Relaxed point defects in Ra4GeSiS8 (Pmc21)

Each is one defect in a periodic cell, named by the atoms that it adds and removes. Nearby atoms may have rearranged, and its site needn't be the most stable one. Unless it was free, the lattice is the bulk crystal's, which may come from another functional.

Rb in place of one Ra atom (Ge4Ra15RbS32Si4, charge -1), loosely relaxed in r2SCAN+rVV10:
56
Lattice="-6.9082 0 9.1972 6.9082 0 9.1972 0 12.2357 0" pbc="T T T"
Ra -0.002 1.037 0.001
S -0.007 10.383 1.6
Ge -0.009 8.28 2.286
S -1.766 1.145 2.742
S 1.808 1.075 2.722
Rb -0.007 4.191 3.179
S -0.003 7.983 4.475
Ra -0.007 11.273 4.642
Ra -3.425 1.949 5.593
Ra 3.421 1.948 5.605
S 0.013 1.898 6.131
S -1.82 4.889 6.092
S 1.811 4.908 6.089
Si -3.467 10.092 6.621
Si 3.462 10.088 6.619
Ge 0.001 3.99 6.875
S -3.484 8.066 7.227
S 3.471 8.062 7.223
S -1.72 10.934 7.443
S 1.716 10.935 7.441
S -5.185 10.986 7.452
S 5.182 10.979 7.451
Ra -0.002 7.999 7.797
Ra -3.506 5.146 8.86
Ra 3.505 5.148 8.854
S -3.431 1.854 9.023
S 3.447 1.853 9.034
S 0.003 4.257 9.081
Ra 0.002 0.952 9.166
Ra -3.469 10.445 10.336
Ra 3.452 10.458 10.34
S -1.803 7.369 10.611
S 1.806 7.394 10.601
S -5.099 7.461 10.58
S 5.083 7.464 10.576
S -0.014 10.343 10.804
Si -3.432 2.086 11.14
Si 3.44 2.089 11.15
Ge -0.002 8.244 11.495
S 1.716 1.165 11.945
S -3.445 4.072 11.867
S 3.388 4.084 11.856
S -1.693 1.211 11.957
Ra -0.003 4.115 12.362
Ra -3.508 7.066 13.403
Ra 3.505 7.069 13.402
S 0.004 7.923 13.678
S -3.441 10.394 13.712
S 3.441 10.397 13.713
Ra -0.002 11.249 13.848
S -1.813 4.838 15.144
S 1.806 4.862 15.154
S 0.019 1.901 15.323
Ge 0.001 4.005 16.041
Ra -0.001 8.09 17.009
S -0.001 4.361 18.209

Rb in place of one Ra atom (Ge4Ra15RbS32Si4, charge +1), loosely relaxed in r2SCAN+rVV10:
56
Lattice="-6.9082 0 9.1972 6.9082 0 9.1972 0 12.2357 0" pbc="T T T"
S -0.21 10.452 1.613
Ge -0.066 8.367 2.305
S 1.694 0.956 2.771
S -0.236 1.751 2.756
Rb 0.062 4.889 3.16
S -0.035 8.033 4.499
S 3.373 10.387 4.509
Ra -0.054 11.255 4.72
Ra -3.355 1.981 5.649
Ra 3.378 2.029 5.557
S -1.796 4.903 6.223
S 1.806 4.942 6.159
S 0.047 1.857 6.275
Si -3.491 10.111 6.613
Si 3.384 10.115 6.612
Ge 0.031 3.954 6.951
S -3.473 8.106 7.305
S 3.417 8.102 7.31
S -5.258 10.944 7.397
S 5.116 11.009 7.41
S 1.648 10.928 7.471
S -1.793 11.011 7.464
Ra -0.044 7.935 7.823
Ra -3.637 5.198 8.844
Ra 3.563 5.177 8.833
S 3.589 1.781 8.963
S -3.577 1.905 8.987
Ra -0.07 0.864 9.211
S 0.126 4.11 9.171
Ra 3.372 10.128 10.229
Ra -3.498 10.336 10.275
S 5.092 7.347 10.649
S -5.144 7.54 10.618
S -1.82 7.192 10.701
S 1.739 7.133 10.763
S -0.025 10.207 10.763
Si 3.213 2.14 10.927
Si -3.539 2.133 11.075
Ge -0.042 8.146 11.553
S 2.078 0.78 11.91
S -1.963 1.016 11.903
S 3.694 3.839 11.917
S -3.547 4.054 11.881
Ra -0.134 4.462 12.325
Ra -3.575 7.132 13.477
Ra 3.535 7.107 13.509
S -0.068 7.92 13.737
S 3.457 10.398 13.704
Ra -0.106 11.205 13.834
S 1.829 4.866 15.038
S 0.004 1.957 15.103
S -1.839 4.91 15.12
Ge 0.005 4.037 15.921
Ra -0.052 8.089 17.034
S 0 4.335 18.089
Ra 0.039 0.99 18.16
